Relaxed structures from a DFT study of interstitial O near the interface of SiO2 on Si(001) under 1.5% biaxial compression

They can include metastable forms and reference structures, such as a clean host or a free molecule. Learned potentials proposed many of the starting structures, and made any amorphous part.

A periodic cell (H6O70Si133, charge -1, net moment 1 μB), relaxed in r2SCAN:
209
Lattice="10.7253 0 0 0 10.7253 0 0.5164 0.1638 30.357" pbc="T T T"
O 8.192 2.66 0.23
O 2.79 8.057 0.16
Si 1.631 6.996 0.633
Si 3.95 9.141 0.594
Si 1.252 1.3 0.673
Si 7.139 1.502 0.741
Si 4.403 3.978 0.704
Si 9.317 3.725 0.78
Si 7.339 7.257 0.789
Si 9.002 8.968 0.774
Si 2.819 0.044 1.902
Si 2.801 5.309 1.85
Si 8.227 5.43 1.97
Si 0.111 8.104 2.009
Si 5.504 8.065 2.001
Si 5.631 2.669 2.133
Si 8.175 10.679 2.132
Si 0.04 2.581 2.183
Si 1.482 4.02 3.34
Si 4.159 6.638 3.304
Si 4.16 1.331 3.364
Si 6.919 4.094 3.433
Si 9.583 6.69 3.407
Si 1.479 9.453 3.352
Si 6.743 9.416 3.462
Si 9.488 1.255 3.552
Si 2.823 2.69 4.731
Si 2.823 8.035 4.672
Si 8.169 8.039 4.741
Si 5.446 0.027 4.828
Si 8.187 2.7 4.823
Si 0.178 5.349 4.776
Si 5.495 5.375 4.766
Si 0.171 10.692 4.845
Si 4.162 4.023 6.13
Si 1.511 6.719 6.119
Si 6.839 6.716 6.145
Si 4.118 9.359 6.137
Si 1.495 1.359 6.154
Si 6.818 1.371 6.173
Si 9.559 4.017 6.168
Si 9.51 9.354 6.158
Si 0.155 2.676 7.547
Si 5.489 2.704 7.536
Si 2.837 5.377 7.51
Si 8.188 5.36 7.507
Si 0.142 8.024 7.509
Si 5.49 8.055 7.519
Si 2.805 10.718 7.519
Si 8.18 10.733 7.516
Si 9.518 1.338 8.916
Si 4.146 1.35 8.879
Si 1.503 4.025 8.893
Si 6.853 4.032 8.903
Si 4.168 6.71 8.914
Si 9.536 6.686 8.885
Si 1.458 9.381 8.893
Si 6.824 9.407 8.893
Si 8.174 8.033 10.223
Si 2.84 2.691 10.276
Si 8.178 2.688 10.294
Si 10.876 5.343 10.258
Si 5.523 5.37 10.282
Si 2.808 8.059 10.275
Si 10.858 10.714 10.285
Si 5.48 10.768 10.257
Si 1.498 1.34 11.636
Si 1.49 6.67 11.636
Si 6.869 6.713 11.65
Si 4.142 9.441 11.633
Si 9.484 9.356 11.617
Si 6.787 1.379 11.667
Si 4.194 4.026 11.663
Si 9.545 4.026 11.66
Si 5.508 8.099 12.948
Si 10.899 2.673 13.004
Si 2.877 5.376 13.029
Si 8.21 5.37 13.045
Si 10.797 7.961 12.96
Si 8.096 10.68 12.955
Si 5.497 2.733 13.123
Si 2.821 10.762 13.064
Si 9.453 1.302 14.234
Si 1.421 9.295 14.256
Si 1.552 4.002 14.378
Si 4.231 6.794 14.361
Si 6.79 9.377 14.414
Si 4.154 1.376 14.513
Si 6.878 4.109 14.493
Si 9.519 6.691 14.477
Si 10.745 10.593 15.543
Si 8.246 2.644 15.714
Si 2.784 8.074 15.677
Si 10.942 5.325 15.753
Si 5.715 5.7 15.816
Si 8.147 8.068 15.814
Si 5.49 10.723 15.846
Si 3.039 2.93 15.888
O 1.107 0.875 16.244
Si 9.976 3.598 16.957
Si 4.191 4.56 17.024
Si 7.141 1.126 17.108
Si 1.776 6.488 17.059
Si 3.924 9.499 17.104
Si 9.298 9.608 17.08
Si 0.86 1.984 17.403
O 2.372 2.583 17.403
Si 6.81 7.044 17.461
O 2.994 5.535 17.583
O 8.237 10.742 17.61
H 3 10.45 17.778
O 4.942 3.947 18.321
H 9.612 3.968 18.332
O 6.605 1.906 18.429
O 1.119 7.13 18.397
O 9.867 8.868 18.419
Si 5.269 8.42 18.644
O 0.371 1.21 18.724
O 7.486 4.335 19.045
Si 6.212 3.327 19.089
O 9.461 6.308 19.116
Si 10.494 7.563 19.159
Si 7.886 5.901 19.293
O 5.881 9.706 19.479
O 4.658 7.401 19.784
Si 10.746 1.26 20.302
O 9.143 1.197 20.566
O 5.756 3.098 20.598
O 10.887 7.998 20.657
O 4.486 0.817 20.946
O 0.615 2.632 20.879
O 7.579 6.19 20.858
O 0.679 10.642 20.929
Si 5.521 10.302 20.962
O 3.178 3.049 21.22
Si 4.478 7.554 21.408
Si 4.604 2.355 21.459
O 6.873 0.157 21.596
Si 10.723 9.32 21.583
O 9.132 9.589 21.742
Si 8.452 0.337 21.776
Si 1.706 3.338 21.836
O 1.462 4.951 21.783
O 2.956 7.184 21.793
O 4.837 9.088 21.78
O 5.456 6.567 22.22
Si 6.957 5.979 22.352
Si 2.231 6.049 22.694
O 6.917 4.429 22.824
O 5.08 2.504 22.991
O 0.685 9.102 23.004
O 8.769 1.098 23.147
O 1.495 2.702 23.3
O 7.809 6.806 23.43
O 3.38 5.235 23.486
Si 6.139 3.407 23.832
O 1.235 6.695 23.78
H 1.959 3.05 24.069
Si 0.594 8.104 24.267
O 7.123 2.441 24.645
Si 8.179 1.201 24.662
O 9.808 7.867 24.717
O 5.333 4.306 24.914
Si 8.371 7.167 24.913
Si 3.906 5.045 24.995
O 5.422 10.176 24.981
O 7.661 10.518 25.156
O 1.416 8.768 25.458
O 9.41 1.651 25.604
O 2.787 4.072 25.659
O 8.616 5.762 25.73
O 7.387 8.105 25.728
O 4.023 6.436 25.768
Si 6.533 9.517 26.021
O 0.736 2.788 26.612
H 2.951 10.425 26.573
O 5.202 8.657 26.699
Si 2.053 9.302 26.839
Si 9.956 2.306 26.942
Si 2.046 3.603 27.006
Si 4.274 7.44 27.03
Si 8.778 5.217 27.237
O 9.079 3.623 27.322
O 2.831 8.033 27.504
O 6.936 10.179 27.538
O 3.021 2.621 27.815
O 5.335 3.945 27.832
O 0.864 9.808 27.821
O 1.694 4.894 27.911
O 10.009 6.012 27.974
O 5.164 1.283 28.13
O 7.418 5.524 28.051
O 10.011 1.219 28.155
O 4.914 6.524 28.219
Si 4.5 2.695 28.435
Si 5.905 5.302 28.527
Si 6.128 10.854 28.727
Si 0.547 5.517 28.857
Si 10.718 10.663 28.859
O 9.659 9.654 29.571
O 5.194 9.834 29.601
O 1.238 6.697 29.711
H 7.55 7.209 29.717
O 7.105 0.886 29.793
O 10.733 4.369 29.868
O 4.382 2.985 30.031
O 0.902 0.423 30.115
H 2.269 2.497 30.128
O 5.885 5.114 30.153

A periodic cell (H6O70Si133), relaxed in r2SCAN:
209
Lattice="10.7253 0 0 0 10.7253 0 0.5164 0.1638 30.357" pbc="T T T"
O 2.769 8.091 0.12
O 8.177 2.694 0.231
Si 4.364 4.053 0.621
Si 1.618 7.008 0.582
Si 3.889 9.203 0.594
Si 1.28 1.334 0.73
Si 7.136 1.545 0.786
Si 9.285 3.76 0.819
Si 7.333 7.284 0.766
Si 9.003 8.992 0.759
Si 2.768 5.331 1.831
Si 2.812 0.074 1.965
Si 8.199 5.467 1.992
Si 0.099 8.108 1.982
Si 5.486 8.108 1.953
Si 5.599 2.75 2.087
Si 8.177 10.7 2.134
Si 10.747 2.611 2.197
Si 1.466 4.049 3.346
Si 4.145 6.67 3.272
Si 4.168 1.388 3.367
Si 6.889 4.126 3.438
Si 9.574 6.718 3.41
Si 6.728 9.435 3.445
Si 1.45 9.457 3.357
Si 9.479 1.273 3.563
Si 2.808 2.718 4.737
Si 2.809 8.049 4.667
Si 8.152 8.064 4.739
Si 5.446 0.059 4.819
Si 8.164 2.72 4.82
Si 0.162 5.374 4.783
Si 5.466 5.409 4.761
Si 0.152 10.701 4.855
Si 4.143 4.053 6.136
Si 1.498 6.739 6.124
Si 6.82 6.738 6.143
Si 4.104 9.386 6.123
Si 1.48 1.375 6.153
Si 6.807 1.391 6.181
Si 9.538 4.036 6.166
Si 9.486 9.372 6.168
Si 0.134 2.69 7.545
Si 5.469 2.725 7.538
Si 2.815 5.396 7.521
Si 8.166 5.377 7.507
Si 10.849 8.04 7.514
Si 5.469 8.078 7.514
Si 2.788 10.734 7.518
Si 8.161 10.752 7.529
Si 4.125 1.366 8.879
Si 9.502 1.356 8.925
Si 1.48 4.037 8.897
Si 6.833 4.049 8.909
Si 4.15 6.732 8.917
Si 9.516 6.698 8.887
Si 1.441 9.397 8.898
Si 6.801 9.423 8.899
Si 8.152 8.043 10.225
Si 5.453 0.055 10.261
Si 2.817 2.702 10.281
Si 8.158 2.704 10.302
Si 5.501 5.387 10.287
Si 10.851 5.351 10.263
Si 2.788 8.073 10.284
Si 10.839 10.727 10.292
Si 1.479 1.35 11.645
Si 1.467 6.676 11.641
Si 9.461 9.365 11.619
Si 4.121 9.452 11.646
Si 6.759 1.392 11.667
Si 4.17 4.039 11.668
Si 9.525 4.037 11.675
Si 6.85 6.725 11.658
Si 8.06 10.685 12.95
Si 10.877 2.676 13.018
Si 2.851 5.381 13.041
Si 10.769 7.962 12.962
Si 5.489 8.108 12.963
Si 5.473 2.745 13.128
Si 8.186 5.382 13.059
Si 2.797 10.771 13.077
Si 9.416 1.299 14.228
Si 1.396 9.291 14.257
Si 1.533 4.002 14.397
Si 4.215 6.795 14.372
Si 6.77 9.389 14.431
Si 4.133 1.389 14.522
Si 6.855 4.115 14.505
Si 9.494 6.7 14.494
Si 10.712 10.592 15.531
Si 8.227 2.647 15.718
Si 2.763 8.076 15.679
Si 10.914 5.324 15.765
Si 5.689 5.696 15.84
Si 8.134 8.09 15.839
Si 3.017 2.926 15.917
Si 5.473 10.744 15.862
O 1.081 0.924 16.151
Si 9.945 3.6 16.978
Si 7.124 1.147 17.13
Si 4.165 4.558 17.057
Si 1.754 6.488 17.056
Si 3.885 9.527 17.097
Si 9.285 9.632 17.116
Si 0.824 1.965 17.368
O 2.338 2.553 17.427
Si 6.777 7.069 17.477
O 2.961 5.533 17.602
O 8.207 10.754 17.652
H 2.952 10.468 17.771
H 9.552 3.947 18.352
O 4.906 3.962 18.377
O 1.089 7.142 18.388
O 6.605 1.941 18.459
O 9.834 8.879 18.468
O 11.024 1.065 18.611
Si 5.197 8.414 18.634
Si 6.188 3.351 19.13
O 7.439 4.386 19.136
O 9.427 6.299 19.109
Si 10.464 7.547 19.155
Si 7.847 5.953 19.337
O 5.787 9.64 19.565
O 4.554 7.341 19.704
Si 10.883 1.129 20.215
O 5.753 3.104 20.648
O 9.353 1.252 20.733
O 0.928 2.456 20.656
O 10.849 7.899 20.682
O 0.789 10.49 20.817
O 7.602 6.3 20.923
Si 5.658 10.358 21.004
O 4.542 0.795 21.067
Si 4.208 7.251 21.28
O 7.046 0.298 21.412
O 3.267 3.041 21.506
O 2.741 6.617 21.474
Si 4.695 2.33 21.579
Si 10.808 9.243 21.573
Si 8.58 0.347 21.83
O 9.242 9.598 21.82
Si 1.712 3.03 21.931
O 4.033 8.766 21.945
O 5.328 6.437 22.091
O 1.225 4.559 22.171
O 5.416 9.23 22.192
Si 6.869 6.039 22.354
Si 2.158 5.755 22.712
O 6.973 4.492 22.845
O 0.833 9.025 22.975
O 5.289 2.431 23.081
O 1.398 2.074 23.196
O 8.698 0.954 23.313
O 3.429 5.107 23.454
O 7.466 6.924 23.577
O 1.375 6.619 23.812
Si 6.238 3.476 23.879
H 1.355 2.418 24.092
Si 0.636 7.995 24.199
O 9.809 7.666 24.374
Si 8.048 1.186 24.766
O 7.274 2.602 24.75
O 5.382 4.344 24.942
Si 8.396 7.131 24.888
Si 3.923 5.023 24.974
O 7.068 10.678 25.174
O 4.013 6.491 25.625
O 1.214 8.619 25.551
O 2.813 4.091 25.682
O 8.578 5.732 25.708
O 9.266 1.314 25.821
O 7.815 8.243 25.916
O 5.306 8.781 26.051
Si 6.777 9.45 26.199
H 2.757 10.527 26.161
O 0.766 2.639 26.406
Si 4.431 7.591 26.731
Si 2.045 9.371 26.713
Si 10.008 2.203 26.936
Si 2.035 3.492 26.944
O 9.185 3.571 27.206
Si 8.813 5.152 27.203
O 3.101 8.291 27.328
O 3.037 2.505 27.734
O 5.142 4.128 27.733
O 6.906 10.04 27.712
O 1.608 4.709 27.907
O 10.029 5.983 27.913
O 5.261 6.803 27.887
O 1.018 9.869 27.855
O 5.358 1.431 28.014
O 7.464 5.341 28.061
O 10.174 1.265 28.246
Si 4.509 2.759 28.346
Si 5.898 5.409 28.409
Si 6.104 0.214 28.791
Si 0.543 5.482 28.838
Si 10.837 10.666 28.92
O 9.736 9.651 29.545
O 1.322 6.679 29.592
O 5.029 10.017 29.579
H 7.578 7.2 29.69
O 7.119 0.889 29.839
O 4.423 3.014 29.943
O 10.686 4.431 29.907
O 5.693 5.295 30.022
H 2.296 2.503 30.147
O 0.985 0.384 30.199

A periodic cell (H6O70Si133), relaxed in r2SCAN:
209
Lattice="10.7253 0 0 0 10.7253 0 0.5164 0.1638 30.357" pbc="T T T"
O 2.787 8.087 0.171
O 8.209 2.705 0.251
Si 1.641 7.01 0.645
Si 1.279 1.289 0.726
Si 4.342 4.066 0.678
Si 3.887 9.211 0.653
Si 7.147 1.586 0.829
Si 9.343 3.739 0.848
Si 7.343 7.276 0.774
Si 9.01 8.983 0.767
Si 2.767 5.333 1.892
Si 2.802 0.066 2.006
Si 8.229 5.46 1.985
Si 0.1 8.113 2.008
Si 5.502 8.099 1.969
Si 5.601 2.765 2.123
Si 8.182 10.7 2.135
Si 0.042 2.564 2.223
Si 4.16 6.671 3.299
Si 4.174 1.385 3.385
Si 1.468 4.024 3.37
Si 6.91 4.136 3.447
Si 9.58 6.71 3.421
Si 1.449 9.45 3.391
Si 6.741 9.43 3.451
Si 9.482 1.25 3.584
Si 2.815 8.04 4.684
Si 8.159 8.055 4.743
Si 5.452 0.047 4.823
Si 2.818 2.708 4.756
Si 8.169 2.711 4.823
Si 0.162 5.357 4.789
Si 5.484 5.408 4.774
Si 0.152 10.689 4.882
Si 4.157 4.044 6.138
Si 1.503 6.721 6.125
Si 4.112 9.378 6.128
Si 1.488 1.365 6.164
Si 6.812 1.379 6.179
Si 9.541 4.023 6.17
Si 6.83 6.735 6.15
Si 9.488 9.354 6.178
Si 0.139 2.678 7.545
Si 5.475 2.71 7.533
Si 2.823 5.381 7.516
Si 8.171 5.365 7.504
Si 0.129 8.019 7.511
Si 5.475 8.069 7.514
Si 2.796 10.721 7.519
Si 8.163 10.738 7.525
Si 9.506 1.339 8.914
Si 4.133 1.352 8.875
Si 1.488 4.023 8.889
Si 6.84 4.032 8.895
Si 4.157 6.717 8.906
Si 9.521 6.681 8.882
Si 1.446 9.379 8.885
Si 6.806 9.41 8.894
Si 10.855 5.333 10.248
Si 8.157 8.028 10.214
Si 2.821 2.684 10.269
Si 8.161 2.686 10.284
Si 5.505 5.365 10.265
Si 2.791 8.054 10.265
Si 10.845 10.708 10.272
Si 5.462 10.765 10.252
Si 1.479 1.33 11.624
Si 4.179 4.019 11.645
Si 1.472 6.657 11.616
Si 6.854 6.699 11.63
Si 9.471 9.35 11.6
Si 4.121 9.435 11.619
Si 6.772 1.374 11.653
Si 9.529 4.013 11.65
Si 10.78 7.946 12.934
Si 5.485 8.08 12.918
Si 8.087 10.678 12.933
Si 10.875 2.654 12.994
Si 2.85 5.355 13.005
Si 8.187 5.352 13.026
Si 2.796 10.748 13.048
Si 5.475 2.719 13.102
Si 9.435 1.288 14.237
Si 1.396 9.278 14.233
Si 4.197 6.777 14.322
Si 1.534 3.975 14.36
Si 9.506 6.669 14.443
Si 6.775 9.362 14.363
Si 4.128 1.362 14.489
Si 6.86 4.082 14.47
Si 10.722 10.56 15.532
Si 2.763 8.057 15.648
Si 8.221 2.629 15.717
Si 10.924 5.301 15.722
Si 5.663 5.658 15.76
Si 8.132 8.056 15.754
Si 5.474 10.697 15.79
Si 3.002 2.892 15.882
O 1.095 0.803 16.27
Si 9.976 3.569 16.933
Si 4.151 4.528 16.997
Si 1.757 6.466 17.019
Si 7.107 1.08 17.07
Si 3.912 9.49 17.058
Si 9.266 9.575 17.057
Si 6.77 7.021 17.347
Si 0.829 1.94 17.395
O 2.342 2.539 17.404
O 2.966 5.513 17.561
O 8.206 10.708 17.593
H 3.01 10.438 17.764
O 4.887 3.905 18.303
H 9.699 3.939 18.33
O 6.513 1.815 18.397
O 1.093 7.111 18.354
O 9.822 8.834 18.407
Si 5.265 8.401 18.572
O 11.01 1.198 18.724
O 7.487 4.235 18.785
Si 6.193 3.278 18.995
O 9.427 6.257 19.031
Si 7.856 5.806 19.061
Si 10.458 7.513 19.104
O 5.906 9.661 19.436
O 4.616 7.401 19.711
Si 10.749 1.205 20.316
O 5.83 3.126 20.553
O 7.415 5.998 20.604
O 10.856 7.904 20.62
O 9.168 1.19 20.723
O 4.544 0.835 20.88
O 0.687 2.547 20.885
Si 5.528 10.278 20.895
O 0.678 10.552 20.875
O 3.245 3.066 21.19
Si 4.44 7.559 21.323
Si 4.673 2.368 21.396
Si 10.728 9.231 21.534
O 6.874 10.802 21.599
O 2.934 7.154 21.737
O 4.778 9.096 21.717
O 9.145 9.506 21.729
Si 8.447 0.232 21.829
Si 1.767 3.286 21.819
O 1.469 4.892 21.791
Si 6.905 5.94 22.121
O 5.435 6.583 22.138
Si 2.264 6.003 22.653
O 6.91 4.497 22.846
O 5.151 2.487 22.942
O 8.022 6.917 22.856
O 0.714 9.031 22.955
O 8.685 0.826 23.309
O 1.6 2.632 23.286
O 3.441 5.207 23.428
Si 6.144 3.433 23.808
O 1.326 6.651 23.794
H 2.014 3.041 24.052
O 7.377 7.294 24.126
Si 0.699 8.07 24.239
O 7.156 2.486 24.627
Si 8.03 1.134 24.746
O 9.93 7.809 24.747
O 5.314 4.26 24.924
Si 3.908 5.039 24.957
O 7.143 10.589 25.244
Si 8.547 7.259 25.296
O 1.521 8.773 25.415
O 2.753 4.105 25.616
O 4.042 6.465 25.684
O 9.228 1.397 25.793
O 8.696 5.76 25.889
O 5.412 8.722 26.087
O 0.735 2.665 26.448
O 7.963 8.285 26.396
Si 6.836 9.452 26.359
H 2.891 10.647 26.385
Si 2.156 9.432 26.744
Si 4.48 7.58 26.771
Si 1.996 3.542 26.922
Si 9.99 2.196 26.955
O 9.181 3.547 27.337
Si 8.829 5.124 27.371
O 3.172 8.317 27.364
O 2.998 2.582 27.742
O 5.104 4.179 27.774
O 1.592 4.797 27.848
O 0.998 9.799 27.813
O 6.853 10.133 27.819
O 5.288 6.824 27.957
O 5.291 1.485 28.061
O 9.988 5.975 28.137
O 10.155 1.192 28.214
O 7.447 5.301 28.162
Si 4.454 2.819 28.383
Si 5.884 5.422 28.484
Si 6.035 0.297 28.871
Si 0.587 5.468 28.916
Si 10.845 10.614 28.894
O 9.751 9.611 29.547
O 4.971 10.086 29.649
O 1.373 6.662 29.653
H 7.578 7.211 29.697
O 7.061 0.975 29.896
O 4.368 3.062 29.981
O 10.835 4.349 29.972
O 5.673 5.315 30.093
O 1.014 0.344 30.158
H 2.295 2.468 30.159

A periodic cell (H6O70Si133), relaxed in r2SCAN:
209
Lattice="10.7253 0 0 0 10.7253 0 0.5164 0.1638 30.357" pbc="T T T"
O 8.19 2.619 0.211
O 2.774 8.034 0.166
Si 1.631 6.958 0.65
Si 3.878 9.162 0.634
Si 1.246 1.332 0.659
Si 4.434 3.981 0.659
Si 7.162 1.464 0.788
Si 9.3 3.702 0.774
Si 7.335 7.264 0.801
Si 9.016 8.954 0.816
Si 2.811 5.274 1.843
Si 2.75 0.036 1.936
Si 8.212 5.416 1.962
Si 0.113 8.067 2.029
Si 5.49 8.086 1.987
Si 5.63 2.666 2.118
Si 10.751 2.579 2.185
Si 8.199 10.664 2.18
Si 1.476 4.012 3.343
Si 4.158 6.635 3.29
Si 4.139 1.335 3.354
Si 6.912 4.082 3.435
Si 9.563 6.668 3.415
Si 1.451 9.43 3.386
Si 6.73 9.41 3.474
Si 9.499 1.255 3.581
Si 2.813 2.685 4.739
Si 2.82 8.02 4.679
Si 8.155 8.027 4.749
Si 5.429 0.031 4.825
Si 8.181 2.697 4.835
Si 0.171 5.34 4.782
Si 5.489 5.373 4.762
Si 0.162 10.681 4.877
Si 4.152 4.025 6.131
Si 1.5 6.713 6.126
Si 4.11 9.356 6.139
Si 1.493 1.353 6.168
Si 6.804 1.369 6.177
Si 9.552 4.013 6.179
Si 6.828 6.707 6.154
Si 9.489 9.345 6.172
Si 5.478 2.707 7.54
Si 2.826 5.374 7.517
Si 8.181 5.357 7.516
Si 0.132 8.02 7.517
Si 5.48 8.052 7.523
Si 2.801 10.712 7.53
Si 8.162 10.731 7.525
Si 0.148 2.67 7.556
Si 9.506 1.336 8.922
Si 4.138 1.351 8.884
Si 1.493 4.023 8.9
Si 6.842 4.032 8.911
Si 4.157 6.711 8.919
Si 9.526 6.684 8.894
Si 1.447 9.38 8.902
Si 6.81 9.405 8.901
Si 8.163 8.033 10.229
Si 2.831 2.69 10.283
Si 8.169 2.689 10.301
Si 10.867 5.342 10.264
Si 5.512 5.373 10.288
Si 2.799 8.061 10.283
Si 10.847 10.715 10.293
Si 5.469 10.769 10.264
Si 1.487 1.343 11.643
Si 1.48 6.671 11.642
Si 4.13 9.446 11.641
Si 9.471 9.356 11.622
Si 6.776 1.381 11.67
Si 4.182 4.029 11.669
Si 9.535 4.029 11.668
Si 6.858 6.717 11.658
Si 10.89 2.678 13.014
Si 2.867 5.379 13.037
Si 10.784 7.961 12.962
Si 5.499 8.108 12.958
Si 8.082 10.682 12.957
Si 5.488 2.737 13.125
Si 8.201 5.376 13.053
Si 2.81 10.767 13.072
Si 9.437 1.305 14.233
Si 1.406 9.297 14.256
Si 1.541 4.011 14.39
Si 4.22 6.801 14.367
Si 6.778 9.388 14.427
Si 4.145 1.386 14.518
Si 6.868 4.113 14.497
Si 9.51 6.697 14.487
Si 10.735 10.603 15.538
Si 8.237 2.65 15.716
Si 2.764 8.076 15.679
Si 10.931 5.332 15.77
Si 5.708 5.708 15.819
Si 8.147 8.086 15.823
Si 3.036 2.943 15.893
Si 5.48 10.739 15.859
O 1.106 0.905 16.201
Si 9.961 3.602 16.969
Si 4.182 4.577 17.03
Si 7.134 1.144 17.121
Si 1.764 6.499 17.076
Si 3.9 9.51 17.095
Si 9.296 9.629 17.093
Si 0.858 1.989 17.381
O 2.368 2.587 17.409
Si 6.806 7.056 17.464
O 2.985 5.549 17.601
O 8.226 10.755 17.626
H 2.982 10.449 17.793
O 4.941 3.972 18.332
H 9.581 3.962 18.345
O 6.619 1.938 18.449
O 1.112 7.143 18.421
O 9.857 8.891 18.443
Si 5.247 8.422 18.62
O 0.386 1.159 18.683
Si 6.206 3.356 19.103
O 7.471 4.375 19.124
O 9.451 6.331 19.156
Si 10.487 7.584 19.174
Si 7.871 5.946 19.324
O 5.852 9.712 19.465
O 4.643 7.414 19.783
Si 10.737 1.25 20.245
O 9.126 1.174 20.483
O 5.726 3.114 20.609
O 10.868 8.023 20.683
O 0.58 2.641 20.806
O 4.46 0.829 20.948
O 7.57 6.283 20.897
Si 5.49 10.312 20.933
O 0.669 10.667 20.946
O 3.143 3.046 21.254
Si 4.445 7.579 21.393
Si 4.578 2.364 21.455
O 6.851 0.152 21.573
Si 10.719 9.347 21.601
Si 8.426 0.361 21.706
O 1.414 4.959 21.714
Si 1.644 3.343 21.791
O 2.926 7.192 21.781
O 4.799 9.114 21.78
O 9.131 9.631 21.801
O 5.414 6.615 22.25
Si 6.92 6.05 22.366
Si 2.185 6.038 22.637
O 6.882 4.492 22.816
O 8.71 1.218 23.041
O 5.083 2.502 22.992
O 0.686 9.127 23.027
O 1.362 2.725 23.255
O 3.305 5.19 23.443
O 7.715 6.856 23.524
O 1.199 6.678 23.738
Si 6.097 3.472 23.804
H 1.824 3.051 24.035
Si 0.606 8.089 24.254
Si 8.282 1.451 24.565
O 7.138 2.571 24.644
O 9.818 7.85 24.716
O 5.26 4.325 24.896
Si 3.787 4.969 24.956
Si 8.432 7.088 24.954
O 6.492 10.318 25.069
O 7.875 10.771 25.33
O 9.569 1.811 25.444
O 1.447 8.701 25.465
O 2.696 3.959 25.61
O 8.677 5.661 25.705
O 3.801 6.331 25.791
O 7.565 8.002 25.965
O 5.044 8.58 26.239
Si 6.53 9.19 26.286
H 2.903 10.445 26.553
O 0.8 2.646 26.815
Si 2.034 9.302 26.842
Si 9.975 2.256 26.934
Si 4.205 7.39 26.933
Si 2.118 3.501 27.048
Si 8.854 5.156 27.234
O 9.09 3.555 27.323
O 2.881 8.086 27.538
O 3.194 2.531 27.734
O 6.827 9.859 27.734
O 5.381 4.024 27.764
O 0.838 9.776 27.809
O 10.137 5.925 27.89
O 9.841 1.061 28.018
O 5.442 1.343 28.029
O 1.818 4.787 27.98
O 7.521 5.516 28.069
O 5.106 6.65 28.053
Si 4.658 2.702 28.365
Si 5.978 5.357 28.482
Si 10.681 10.649 28.832
Si 6.119 10.828 28.818
Si 0.621 5.441 28.86
O 9.694 9.633 29.61
O 4.998 9.97 29.612
O 1.273 6.645 29.701
H 7.573 7.245 29.717
O 10.726 4.322 29.85
O 7.151 0.748 29.874
O 0.886 0.59 29.97
O 4.521 2.954 29.958
O 5.838 5.193 30.095
H 2.394 2.543 30.21
